Relaxed structures from a DFT study of randomly placed Al atoms on Pt sites in Pt2Al3 (P-3m1); 6.0 per 100 lattice sites, or 15% of the Pt sites

They can include metastable forms, forms that only their symmetry keeps from distorting, and reference structures, such as a clean host or a free molecule. Many lattices were held, and may come from another functional. Learned potentials proposed many of the starting structures, and made any amorphous part.

A periodic cell (132 Al and 68 Pt atoms), relaxed in PBEsol with the lattice free:
200
Lattice="4.2422 -7.326 10.3111 -12.7541 -7.3491 -0.0048 6.3758 -11.0286 -10.3443" pbc="T T T"
Al 3.899 -12.014 -9.587
Pt -2.147 -15.924 -9.515
Al -4.278 -17.159 -8.501
Al -2.253 -13.506 -8.489
Al 2.064 -13.599 -8.381
Al 4.4 -9.608 -8.411
Al -2.156 -15.948 -7.096
Al -4.252 -19.578 -6.971
Al 2.071 -16.094 -7.039
Al -0.157 -12.231 -6.987
Al 4.411 -12.148 -7.045
Al -6.32 -15.89 -6.944
Pt 6.371 -13.457 -6.054
Pt -0.108 -17.116 -5.995
Pt -2.145 -13.58 -5.969
Pt -6.413 -13.444 -6.024
Pt -0.02 -9.805 -5.979
Pt 4.254 -9.785 -5.984
Pt -4.172 -17.098 -5.937
Al 2.214 -13.438 -5.866
Al -2.147 -18.498 -5.289
Al 0.013 -14.697 -5.287
Al -4.36 -14.633 -5.292
Al -8.506 -14.672 -5.192
Al -6.378 -11.014 -5.159
Al -2.136 -11.011 -5.15
Al 6.361 -11.004 -5.137
Al 4.412 -14.776 -5.001
Al 2.13 -10.893 -4.96
Al -2.174 -15.954 -4.48
Pt 2.128 -15.811 -4.375
Pt 0.11 -12.294 -4.38
Pt 4.156 -12.323 -4.426
Pt -4.295 -19.625 -4.315
Pt -0.002 -19.597 -4.328
Pt -6.392 -15.895 -4.289
Pt -8.501 -12.23 -4.319
Pt -4.238 -12.239 -4.34
Pt -2.158 -8.555 -4.295
Pt 2.129 -8.504 -4.334
Pt 6.397 -16.081 -4.133
Al -2.148 -20.802 -3.363
Al 0.107 -17.228 -3.368
Al 4.112 -17.161 -3.387
Al 6.404 -13.456 -3.353
Al -2.099 -13.377 -3.356
Al -8.513 -9.794 -3.353
Al -0.009 -9.675 -3.375
Al 2.148 -6.09 -3.366
Al -4.411 -17.235 -3.334
Al -6.405 -13.45 -3.34
Al -4.294 -9.781 -3.347
Al 4.259 -9.698 -3.338
Al -2.118 -6.112 -3.342
Al 2.115 -13.504 -3.238
Al 6.404 -18.257 -2.264
Al 4.325 -12.135 -1.97
Al 4.066 -19.682 -1.933
Al -2.1 -16.003 -1.912
Al 2.125 -16.029 -1.853
Al -4.297 -12.221 -1.912
Al 0.026 -12.088 -1.907
Al -2.05 -23.214 -1.818
Al -4.241 -19.612 -1.816
Al -0.041 -19.621 -1.825
Al -6.398 -15.858 -1.804
Al -8.518 -12.227 -1.822
Al -2.192 -8.692 -1.842
Al -6.397 -8.57 -1.817
Al 2.128 -8.512 -1.844
Al 0.127 -4.865 -1.828
Al 6.352 -15.67 -1.694
Pt -2.145 -20.819 -0.863
Pt 4.331 -17.308 -0.865
Pt -4.201 -17.109 -0.902
Pt -0.016 -17.117 -0.902
Pt -8.552 -9.764 -0.857
Pt -0.01 -9.725 -0.894
Pt -6.386 -6.146 -0.863
Pt 2.15 -6.114 -0.86
Pt 2.148 -20.784 -0.807
Pt 8.412 -17.247 -0.818
Al -2.08 -13.468 -0.794
Pt -6.288 -13.394 -0.781
Pt 6.232 -13.36 -0.757
Pt -4.267 -9.916 -0.768
Pt 4.236 -9.856 -0.808
Pt 0.018 -2.443 -0.819
Al 2.238 -13.537 -0.697
Al -2.14 -6.087 -0.719
Al -6.273 -18.267 -0.14
Al 2.062 -18.318 -0.081
Al -8.488 -14.677 -0.058
Al 8.467 -14.711 -0.088
Al -6.505 -10.955 -0.088
Al 2.056 -10.938 -0.062
Al -0.02 -22.015 -0.028
Al -2.132 -18.358 0.005
Al -4.306 -14.757 0.002
Al -10.618 -11.021 -0.005
Al -8.531 -7.339 0.012
Al -6.422 -3.745 0.008
Al -2.059 -10.901 0.056
Al -4.356 -7.374 0.097
Al 0.105 -7.361 0.146
Al 4.595 -14.97 0.34
Al 0.013 -14.791 0.253
Al -2.041 -3.541 0.259
Al 4.468 -19.474 0.715
Al 6.338 -17.224 0.704
Pt -0.009 -12.334 0.716
Al -4.277 -12.199 0.745
Al 4.292 -12.245 0.712
Pt -4.149 -4.832 0.74
Pt -2.126 -23.242 0.849
Pt -4.247 -19.6 0.832
Pt -0.007 -19.55 0.834
Pt -2.159 -15.825 0.778
Pt 2.218 -15.76 0.785
Pt 2.168 -8.569 0.829
Pt -2.131 -8.413 0.778
Pt -0.045 -4.936 0.827
Pt -6.389 -15.907 0.855
Pt -8.53 -12.248 0.867
Pt -10.646 -8.554 0.879
Pt -6.435 -8.564 0.868
Al -2.14 -20.795 1.795
Al -4.254 -17.156 1.793
Al -0.006 -17.161 1.794
Al 6.556 -13.555 1.834
Al -8.544 -9.797 1.827
Al 0.007 -9.794 1.796
Al -4.301 -9.645 1.837
Al -6.443 -6.151 1.813
Al 2.143 -6.09 1.843
Al 0.117 -2.478 1.83
Al 3.972 -17.16 1.918
Al -6.535 -13.512 1.853
Al -2.134 -13.47 1.872
Al 2.096 -13.401 1.904
Al 4.301 -9.673 1.855
Al -2.098 -6.096 1.91
Al 6.314 -15.964 3.233
Al 2.12 -8.561 3.245
Al -4.245 -19.532 3.335
Al -0.057 -19.535 3.331
Al -2.144 -15.93 3.319
Al -0.042 -12.228 3.317
Al -2.144 -8.582 3.312
Al -6.32 -15.921 3.351
Al 2.036 -15.877 3.353
Al -8.531 -12.216 3.361
Al -4.284 -12.198 3.359
Al 4.313 -12.193 3.354
Al -6.428 -8.599 3.36
Al 0.016 -4.873 3.392
Pt -4.255 -17.114 4.292
Pt -0.018 -17.11 4.283
Pt 2.117 -13.479 4.315
Pt 6.357 -13.455 4.274
Pt -6.335 -13.432 4.298
Pt -2.135 -13.441 4.305
Pt -8.537 -9.84 4.321
Pt -4.263 -9.779 4.276
Pt 0.058 -9.755 4.329
Pt 4.174 -9.736 4.348
Pt -2.167 -6.088 4.331
Pt 2.107 -6.214 4.395
Al -8.401 -14.624 5.009
Al 2.124 -11.084 4.98
Al -0.099 -7.319 4.951
Al -6.379 -18.355 5.13
Al -0.035 -14.673 5.138
Al 4.236 -14.665 5.133
Al -2.144 -11.01 5.134
Al -4.29 -7.346 5.126
Al -4.248 -14.677 5.162
Al -6.378 -10.998 5.167
Al 2.081 -3.698 5.154
Al 2.15 -8.531 5.848
Pt -6.384 -15.894 5.992
Pt -2.139 -15.906 6
Pt -8.472 -12.218 6.016
Pt -4.258 -12.219 6.006
Pt 0.003 -12.235 5.991
Pt 4.228 -12.214 6.016
Pt -2.165 -8.571 5.974
Al -2.185 -13.479 6.948
Al -0.096 -9.839 6.948
Al -6.374 -13.453 6.968
Al -4.321 -9.814 6.967
Al 4.406 -9.828 6.978
Al 2.279 -5.938 7.038
Al -0.15 -12.267 8.435
Al 2.31 -8.657 8.399
Al -6.359 -15.857 8.494
Al -4.269 -12.229 8.489
Pt -6.374 -13.43 9.464
Al 0.01 -9.714 9.537
Al -8.463 -14.641 10.232

A periodic cell (132 Al and 68 Pt atoms), relaxed in PBEsol with the lattice free:
200
Lattice="-6.3954 11.0638 5.16 12.7249 7.3527 -0.0321 -2.0997 3.7079 -15.4829" pbc="T T T"
Al 2.161 6.048 -14.722
Pt 8.507 9.847 -14.612
Al 6.404 8.586 -13.692
Al 4.277 12.278 -13.694
Al 8.481 12.3 -13.681
Al -0.078 4.849 -13.622
Al -2.245 8.523 -13.563
Al 2.114 8.512 -13.609
Al 4.286 9.828 -12.304
Al 2.214 13.597 -12.277
Al -2.111 6.094 -12.2
Al 8.407 9.89 -12.163
Al 6.366 13.53 -12.156
Al 2.131 5.998 -12.12
Al -0.116 9.754 -12.091
Al -4.288 9.851 -12.122
Pt -4.157 12.293 -11.16
Pt 2.158 15.915 -11.168
Pt 6.336 16.025 -11.239
Pt 4.237 19.689 -11.182
Pt -0.052 4.933 -11.102
Pt 2.244 8.618 -11.149
Pt 6.269 8.673 -11.137
Pt 4.112 12.229 -11.096
Pt 8.582 12.341 -11.127
Pt -2.329 15.979 -11.08
Pt -2.102 8.424 -11.05
Pt -0.085 12.478 -10.999
Al 1.974 11.041 -10.744
Al -4.383 14.67 -10.665
Al -0.067 14.928 -10.739
Al 4.25 7.246 -10.493
Al 0.127 7.384 -10.47
Al -2.119 10.936 -10.458
Al 6.426 11.127 -10.496
Al 4.314 14.785 -10.456
Al 8.379 14.791 -10.491
Al -1.99 18.412 -10.361
Al 2.148 18.456 -10.363
Al 10.62 11.042 -10.316
Al -6.365 11.088 -10.341
Al 4.197 9.843 -9.649
Al -2.135 13.501 -9.598
Al 2.058 13.536 -9.622
Pt 2.124 6.117 -9.455
Al -2.126 6.205 -9.546
Pt -4.246 9.842 -9.47
Pt 0.035 9.809 -9.463
Pt 8.567 9.758 -9.544
Pt -6.373 13.53 -9.452
Pt 6.348 13.528 -9.506
Pt 0.045 17.202 -9.478
Pt 4.254 17.217 -9.5
Al 6.385 15.97 -8.55
Al 2.017 8.508 -8.482
Al 6.435 8.544 -8.526
Al -4.353 12.198 -8.493
Al 8.326 12.201 -8.515
Al 4.351 12.353 -8.488
Al -1.918 15.953 -8.462
Al 2.14 16.106 -8.512
Al 4.236 19.657 -8.539
Al 0.089 4.876 -8.447
Al -2.132 8.798 -8.447
Al 0.011 12.111 -8.435
Al 0.035 2.432 -7.048
Al 6.385 6.136 -7.005
Al 2.162 6.153 -6.956
Al -4.272 9.812 -6.959
Al 4.236 9.834 -7.003
Al 8.461 9.82 -6.998
Al -2.148 13.46 -6.98
Al 2.112 13.547 -6.986
Al -6.261 13.57 -6.984
Al 6.36 13.575 -6.99
Al 4.277 17.047 -7.034
Al 0.048 17.237 -6.967
Al -2.116 6.177 -6.943
Al 0.018 9.788 -6.938
Pt 6.363 8.607 -6.069
Pt 4.217 12.299 -6.051
Pt 8.442 12.307 -6.066
Pt 4.283 4.938 -6.033
Pt -2.116 8.591 -5.995
Pt 2.136 8.604 -6.023
Pt -4.247 12.275 -6.022
Pt -0.005 12.292 -6.018
Pt -2.145 15.905 -6.041
Pt 2.128 15.973 -6.04
Pt 6.362 15.965 -6.036
Pt 0.008 4.804 -5.933
Pt 10.718 8.661 -5.935
Al 4.234 19.588 -5.919
Al 10.491 11.108 -5.342
Al 2.192 3.82 -5.164
Al 0.016 7.368 -5.186
Al 4.264 7.399 -5.199
Al 8.495 7.383 -5.223
Al -2.109 11.048 -5.175
Al 2.118 11.074 -5.193
Al 6.345 11.072 -5.178
Al -0.009 14.74 -5.163
Al 8.486 14.718 -5.174
Al 4.234 14.754 -5.161
Al -4.264 14.72 -5.106
Al 2.009 18.374 -5.056
Al -6.27 11.004 -4.998
Al -0.05 2.586 -4.354
Pt -6.443 13.448 -4.373
Pt 4.231 17.314 -4.39
Pt -2.104 6.136 -4.284
Pt 2.14 6.208 -4.292
Pt 6.388 6.181 -4.348
Pt -4.204 9.796 -4.31
Pt 0.011 9.846 -4.316
Pt 8.457 9.833 -4.341
Pt 4.245 9.851 -4.349
Pt -2.126 13.521 -4.324
Pt 2.115 13.525 -4.338
Pt 6.347 13.516 -4.339
Pt -0.061 17.176 -4.339
Al 4.319 4.953 -3.423
Al -2.069 8.542 -3.365
Al 6.37 8.633 -3.394
Al 2.125 8.708 -3.377
Al -4.162 12.268 -3.378
Al 0.034 12.31 -3.375
Al 4.194 12.322 -3.39
Al 8.505 12.257 -3.381
Al 2.07 15.933 -3.38
Al 6.335 15.931 -3.391
Al -2.152 15.998 -3.365
Al 10.414 8.537 -3.322
Al 4.206 19.677 -3.251
Al -0.006 5.101 -3.243
Al 6.532 6.261 -1.897
Al -4.117 9.757 -1.885
Al 4.375 9.95 -1.889
Al -0.185 9.975 -1.868
Al 6.371 13.307 -1.882
Al -1.964 13.606 -1.875
Al 4.108 17.253 -1.881
Al -0.087 2.542 -1.776
Al -2.183 6.144 -1.781
Al 2.19 6.243 -1.848
Al 8.443 9.844 -1.821
Al 2.114 13.526 -1.829
Pt -2.145 8.598 -0.856
Pt 6.353 8.617 -0.875
Pt 10.589 8.6 -0.877
Pt -0.007 12.316 -0.858
Pt 4.225 12.306 -0.879
Pt 8.48 12.251 -0.864
Pt 2.099 15.981 -0.891
Al 4.302 4.93 -0.826
Al 2.107 8.717 -0.755
Al -4.207 12.267 -0.776
Al 6.337 15.963 -0.782
Pt 0.143 5.041 -0.734
Al 2.103 3.651 -0.044
Al -0.123 7.393 -0.012
Al 4.258 7.41 0.038
Al 8.479 7.368 0.011
Al 12.707 7.356 -0.044
Al 10.588 11.039 0.009
Al 6.343 11.06 0.046
Al -0.03 14.77 -0.022
Al -4.187 7.335 0.148
Al 2.12 11.218 0.128
Al 4.116 14.71 0.1
Al -2.028 10.976 0.197
Al 6.298 18.482 0.233
Pt 6.229 6.025 0.709
Pt -4.332 9.88 0.73
Pt -2.29 13.421 0.738
Pt 6.329 13.633 0.734
Pt -0.006 2.453 0.836
Al 2.083 6.112 0.849
Pt 0.141 9.763 0.767
Pt 4.134 9.799 0.753
Pt 4.269 17.155 0.771
Pt -2.124 6.112 0.892
Pt 8.456 9.795 0.859
Pt 2.034 13.577 0.89
Al -2.156 8.562 1.811
Al -0.019 12.338 1.831
Al 4.243 12.332 1.783
Al 8.436 12.252 1.774
Al 2.103 16.039 1.781
Al -4.321 12.253 1.897
Al 6.299 15.954 1.862
Al 2.139 8.605 1.968
Al -0.067 9.833 3.222
Al -2.175 13.545 3.208
Al -4.319 9.766 3.316
Al 6.343 13.533 3.289
Al 2.18 13.639 3.33
Al 4.223 17.211 3.327
Pt -4.258 12.342 4.349
Pt 2.143 16.009 4.292

A periodic cell (132 Al and 68 Pt atoms), relaxed in PBEsol with the lattice free:
200
Lattice="4.2394 -7.3144 10.3004 10.676 -3.722 -10.3783 10.6095 11.0135 5.1751" pbc="T T T"
Al 12.805 -2.497 -8.557
Al 10.674 -1.471 -7.068
Pt 8.542 -2.536 -6.069
Pt 14.864 1.229 -6.108
Pt 12.793 -2.491 -6.044
Al 16.921 0.036 -5.36
Al 10.664 -3.705 -5.166
Al 8.451 -0.17 -5.211
Al 21.264 7.287 -5.165
Al 12.887 -0.08 -5.049
Al 14.882 3.613 -5.032
Pt 12.685 2.457 -4.521
Pt 12.782 -4.937 -4.364
Pt 10.651 -1.104 -4.44
Pt 17.05 2.544 -4.404
Pt 19.077 6.011 -4.423
Pt 6.366 -1.276 -4.345
Pt 14.953 -1.283 -4.34
Al 10.653 -6.167 -3.4
Al 14.861 -6.167 -3.411
Al 8.538 -2.501 -3.379
Al 12.776 -2.509 -3.405
Al 14.98 1.167 -3.409
Al 19.132 1.337 -3.357
Al 21.283 4.883 -3.39
Al 16.904 -2.564 -3.329
Al 10.678 1.216 -3.329
Al 17.087 4.881 -3.249
Al 8.554 -4.94 -1.851
Al 12.74 -4.949 -1.883
Al 6.41 -1.32 -1.924
Al 10.631 -1.258 -1.897
Al 14.854 -1.212 -1.854
Al 8.453 2.338 -1.858
Al 12.821 2.411 -1.894
Al 19.186 6.082 -1.854
Al 19.064 -1.163 -1.847
Al 17.01 2.429 -1.84
Al 14.913 6.176 -1.741
Pt 10.654 -6.154 -0.898
Pt 15.01 -6.096 -0.857
Pt 12.699 -2.438 -0.928
Pt 10.669 1.244 -0.899
Pt 14.898 1.214 -0.919
Pt 19.152 1.197 -0.905
Pt 12.805 4.874 -0.856
Pt 21.268 4.86 -0.898
Pt 16.959 -2.58 -0.832
Pt 4.368 -2.424 -0.771
Pt 8.454 -2.424 -0.833
Pt 6.381 1.043 -0.759
Pt 17.014 4.88 -0.825
Al 14.761 -3.65 -0.257
Al 4.149 0.017 -0.165
Al 12.795 -7.351 -0.097
Al 6.415 -3.802 -0.108
Al 10.634 -3.708 -0.063
Al 8.613 0.019 -0.148
Al 12.781 -0.017 -0.067
Al 6.312 3.547 -0.068
Al 17.021 -0.03 -0.038
Al 14.929 3.651 0.005
Al 19.16 3.652 -0.029
Al 12.757 7.33 0.016
Al 17.014 7.308 0.042
Al 10.756 3.614 0.079
Al 17.019 -4.894 0.602
Al 6.38 -1.234 0.712
Pt 8.518 2.558 0.749
Pt 14.916 -8.602 0.773
Pt 8.534 -4.922 0.827
Pt 12.78 -4.924 0.776
Pt 14.889 -1.256 0.801
Pt 19.158 -1.282 0.799
Pt 10.645 -1.238 0.801
Pt 12.825 2.422 0.805
Pt 17.062 2.398 0.812
Pt 21.261 2.408 0.81
Pt 10.517 6.041 0.784
Pt 19.158 6.095 0.834
Pt 2.101 -1.186 0.855
Pt 4.236 2.407 0.871
Pt 14.868 6.102 0.885
Al 12.772 -9.8 1.741
Al 14.834 -6.236 1.744
Al 12.767 -2.489 1.743
Al 10.692 1.167 1.744
Al 14.972 1.192 1.74
Al 19.114 -6.296 1.758
Al 10.629 -6.119 1.801
Al 4.125 -2.511 1.831
Al 8.614 -2.549 1.787
Al 16.975 -2.38 1.779
Al 21.328 -2.361 1.793
Al 19.17 1.202 1.794
Al 23.393 1.261 1.755
Al 17.055 4.843 1.803
Al 12.763 4.911 1.798
Al 14.835 8.564 1.846
Al 6.365 1.34 1.863
Al 8.496 4.87 1.905
Al 17.039 -4.974 3.134
Al 12.741 -4.9 3.22
Al 8.539 2.416 3.246
Al 12.913 2.357 3.232
Al 10.666 -8.575 3.32
Al 8.5 -4.946 3.327
Al 10.672 -1.338 3.265
Al 19.146 -1.269 3.255
Al 6.333 -1.215 3.317
Al 14.706 -1.167 3.268
Al 17.045 2.41 3.31
Al 21.266 2.431 3.308
Al 6.356 6.098 3.329
Al 10.525 6.177 3.3
Al 15.028 6.151 3.326
Al 12.721 9.775 3.345
Al 2.094 -1.198 3.356
Al 4.195 2.406 3.379
Pt 8.45 -2.452 4.229
Pt 23.428 1.247 4.245
Al 14.897 -6.167 4.309
Pt 6.388 -6.106 4.285
Pt 12.738 -2.565 4.32
Al 16.956 -2.484 4.338
Pt 4.233 -2.433 4.274
Pt 14.898 1.212 4.251
Pt 17.039 4.826 4.288
Pt 10.625 8.551 4.279
Pt 10.726 -6.06 4.367
Al 21.323 -2.458 4.394
Pt 19.157 1.047 4.357
Al 10.691 1.218 4.356
Pt 6.461 1.3 4.361
Pt 8.482 4.769 4.386
Al 12.736 4.89 4.418
Al 10.503 -3.595 5.01
Al 8.507 -7.32 5.115
Al 6.356 -3.679 5.146
Al 8.437 -0.093 5.123
Al 21.366 0.12 5.131
Al 19.16 3.632 5.098
Al 4.234 -0.007 5.153
Al 16.962 0.09 5.156
Al 14.96 3.612 5.248
Al 12.755 7.452 5.25
Al 14.783 -3.702 5.319
Al 12.886 -0.04 5.268
Al 8.615 7.286 5.284
Al 10.547 3.688 5.459
Al 12.619 -4.941 5.895
Pt 15.013 -1.285 5.943
Pt 10.645 -1.048 5.891
Pt 12.684 2.491 5.85
Pt 14.78 6.047 5.924
Pt 4.238 -4.861 5.978
Pt 8.498 -4.87 6.024
Pt 6.345 -1.241 5.961
Al 19.177 -1.161 5.951
Al 8.362 2.445 5.951
Pt 17.047 2.455 6.01
Pt 21.279 2.48 6.011
Pt 10.736 6.098 5.971
Al 6.349 -6.109 6.941
Al 8.5 -2.447 6.937
Al 14.9 1.261 6.937
Al 10.452 -6.205 7.029
Al 17.048 -2.475 7.009
Al 12.781 -2.382 6.958
Al 10.632 1.291 7.045
Al 19.157 1.391 7.028
Al 17.016 4.91 6.964
Al 12.772 4.913 7.068
Al 6.35 -1.293 8.377
Al 10.632 -1.223 8.368
Al 15.017 -1.148 8.442
Al 4.236 -4.864 8.47
Al 8.447 -4.868 8.501
Al 12.786 2.484 8.47
Al 17.007 2.475 8.503
Al 14.884 6.106 8.492
Al 10.626 6.156 8.517
Pt 6.323 -6.106 9.43
Pt 14.894 1.251 9.418
Al 12.771 -2.447 9.532
Pt 8.538 -2.316 9.531
Pt 10.652 1.168 9.511
Pt 19.125 1.255 9.486
Pt 12.734 4.903 9.494
Al 8.474 0.126 9.906
Al 6.379 -3.733 10.192
Al 12.811 0.131 10.284
Al 10.601 3.7 10.303
Al 14.872 3.7 10.324
Al 12.718 7.363 10.295
Al 10.57 -1.168 11.047
Pt 12.734 2.505 11.171
Pt 16.991 2.453 11.157
Al 14.89 1.263 12.083
Al 12.911 2.592 13.62

A periodic cell (120 Al and 80 Pt atoms), relaxed in PBEsol with the lattice free:
200
Lattice="4.1979 -7.278 10.3724 -12.6169 -7.2895 0.0015 6.2958 -10.9102 -10.3673" pbc="T T T"
Al -0.012 -14.555 -10.363
Al 6.296 -10.91 -10.364
Pt -2.116 -15.77 -9.513
Pt 4.193 -12.125 -9.514
Al -4.219 -16.985 -8.535
Al -2.114 -13.344 -8.536
Al 2.089 -13.34 -8.536
Al 4.194 -9.699 -8.537
Al -4.22 -19.412 -7.013
Al -6.32 -15.774 -7.014
Al -2.116 -15.77 -7.014
Al 2.088 -15.767 -7.014
Al -0.011 -12.129 -7.015
Al 4.193 -12.126 -7.015
Pt -4.217 -16.986 -6.037
Pt -0.014 -16.982 -6.037
Pt -6.316 -13.348 -6.038
Pt -2.113 -13.345 -6.038
Pt 2.091 -13.341 -6.038
Pt 6.295 -13.337 -6.038
Pt -0.008 -9.703 -6.039
Pt 4.196 -9.7 -6.039
Al -2.117 -18.197 -5.177
Al 2.087 -18.193 -5.177
Al -4.216 -14.56 -5.178
Al -0.012 -14.556 -5.178
Al 4.191 -14.552 -5.178
Al 8.395 -14.549 -5.177
Al -6.314 -10.922 -5.178
Al -2.111 -10.919 -5.178
Al 2.092 -10.915 -5.18
Al 6.296 -10.911 -5.179
Al -0.006 -7.277 -5.179
Al 4.197 -7.274 -5.179
Pt -4.221 -19.413 -4.327
Pt -0.017 -19.409 -4.327
Pt -6.32 -15.775 -4.328
Pt -2.116 -15.772 -4.328
Pt 2.088 -15.768 -4.328
Pt 6.292 -15.764 -4.327
Pt -8.418 -12.138 -4.328
Pt -4.215 -12.134 -4.328
Pt -0.011 -12.131 -4.328
Pt 4.192 -12.127 -4.329
Pt -2.11 -8.493 -4.329
Pt 2.094 -8.49 -4.329
Al -4.219 -16.987 -3.35
Al -0.015 -16.983 -3.35
Al -6.317 -13.35 -3.351
Al -2.114 -13.346 -3.351
Al 2.09 -13.342 -3.351
Al 6.293 -13.338 -3.351
Al -8.416 -9.712 -3.352
Al -4.212 -9.708 -3.351
Al -0.009 -9.705 -3.352
Al 4.194 -9.701 -3.352
Al -2.107 -6.067 -3.352
Al 2.096 -6.064 -3.352
Al -2.12 -20.625 -3.349
Al 4.188 -16.979 -3.35
Al -2.121 -23.051 -1.827
Al -4.22 -19.413 -1.828
Al -0.017 -19.409 -1.828
Al 4.187 -19.406 -1.827
Al -6.32 -15.776 -1.829
Al -2.116 -15.772 -1.829
Al 2.088 -15.768 -1.828
Al 6.292 -15.765 -1.828
Al -8.417 -12.138 -1.829
Al -4.214 -12.134 -1.829
Al -0.011 -12.131 -1.829
Al 4.193 -12.127 -1.829
Al -6.313 -8.497 -1.83
Al -2.109 -8.493 -1.83
Al 2.094 -8.49 -1.83
Al -0.004 -4.852 -1.831
Pt -2.118 -20.625 -0.851
Pt 2.085 -20.621 -0.851
Pt -4.217 -16.987 -0.852
Pt -0.014 -16.984 -0.852
Pt 4.19 -16.98 -0.852
Pt 8.394 -16.977 -0.852
Pt -6.315 -13.35 -0.852
Pt -2.112 -13.346 -0.853
Pt 2.091 -13.343 -0.853
Pt 6.295 -13.339 -0.853
Pt -8.414 -9.712 -0.853
Pt -4.211 -9.708 -0.853
Pt -0.007 -9.705 -0.853
Pt 4.196 -9.702 -0.853
Pt -6.309 -6.071 -0.854
Pt -2.106 -6.067 -0.854
Pt 2.098 -6.064 -0.854
Pt -0.001 -2.426 -0.855
Al -0.018 -21.836 0.009
Al -2.117 -18.199 0.008
Al 2.086 -18.195 0.008
Al 6.29 -18.192 0.007
Al -4.216 -14.561 0.007
Al -0.012 -14.557 0.008
Al 4.191 -14.554 0.007
Al 8.395 -14.55 0.007
Al -6.314 -10.924 0.007
Al -2.111 -10.92 0.006
Al 2.093 -10.917 0.007
Al 6.296 -10.913 0.007
Al -8.413 -7.286 0.006
Al -4.209 -7.282 0.006
Al -0.005 -7.279 0.006
Al 4.198 -7.276 0.006
Al -2.104 -3.641 0.005
Al 2.099 -3.638 0.005
Pt -2.122 -23.052 0.859
Pt -4.221 -19.414 0.859
Pt -0.017 -19.411 0.858
Pt 4.187 -19.407 0.859
Pt -6.319 -15.777 0.858
Pt -2.116 -15.773 0.858
Pt 2.088 -15.77 0.858
Pt 6.291 -15.766 0.858
Pt -8.418 -12.139 0.857
Pt -4.214 -12.136 0.857
Pt -0.011 -12.132 0.857
Pt 4.193 -12.129 0.857
Pt -10.516 -8.501 0.856
Pt -6.313 -8.498 0.856
Pt -2.109 -8.495 0.856
Pt 2.094 -8.491 0.856
Pt -4.208 -4.856 0.855
Pt -0.004 -4.853 0.855
Al -2.12 -20.626 1.836
Al -4.218 -16.988 1.835
Al -0.015 -16.985 1.835
Al 4.188 -16.981 1.835
Al -6.317 -13.351 1.835
Al -2.114 -13.347 1.835
Al 2.09 -13.344 1.835
Al 6.294 -13.34 1.835
Al -8.415 -9.713 1.833
Al -4.212 -9.71 1.834
Al -0.009 -9.706 1.834
Al 4.195 -9.703 1.834
Al -6.311 -6.071 1.832
Al -2.107 -6.069 1.833
Al 2.096 -6.065 1.833
Al -0.002 -2.427 1.831
Al -4.22 -19.414 3.358
Al -0.017 -19.411 3.358
Al -6.319 -15.777 3.357
Al -2.115 -15.773 3.357
Al 2.088 -15.77 3.357
Al 6.291 -15.766 3.357
Al -8.417 -12.139 3.356
Al -4.214 -12.136 3.356
Al -0.01 -12.132 3.356
Al 4.193 -12.129 3.356
Al -6.312 -8.498 3.355
Al -2.109 -8.495 3.355
Al 2.095 -8.491 3.355
Al -0.004 -4.853 3.354
Pt -4.217 -16.989 4.334
Pt -0.013 -16.985 4.334
Pt -6.315 -13.351 4.333
Pt -2.112 -13.348 4.333
Pt 2.092 -13.344 4.333
Pt 6.295 -13.34 4.333
Pt -8.414 -9.713 4.332
Pt -4.21 -9.71 4.332
Pt -0.007 -9.706 4.332
Pt 4.197 -9.703 4.332
Pt -2.105 -6.068 4.331
Pt 2.098 -6.065 4.331
Al -4.215 -14.563 5.193
Al -0.012 -14.559 5.193
Al -6.314 -10.925 5.192
Al -2.11 -10.921 5.193
Al 2.093 -10.918 5.193
Al 6.297 -10.914 5.193
Al -0.005 -7.28 5.192
Al 4.198 -7.277 5.191
Pt -6.319 -15.778 6.043
Pt -2.115 -15.775 6.043
Pt -8.417 -12.14 6.042
Pt -4.214 -12.137 6.042
Pt -0.01 -12.133 6.043
Pt 4.193 -12.13 6.043
Pt -2.109 -8.495 6.041
Pt 2.095 -8.492 6.041
Al -6.317 -13.352 7.019
Al -2.113 -13.349 7.02
Al -4.212 -9.71 7.018
Al -0.008 -9.707 7.019
Al 4.195 -9.704 7.019
Al 2.097 -6.066 7.018
Al -6.318 -15.779 8.542
Al -4.214 -12.137 8.541
Al -0.01 -12.134 8.541
Al 2.095 -8.493 8.54
Pt -6.315 -13.352 9.518
Pt -0.007 -9.708 9.517
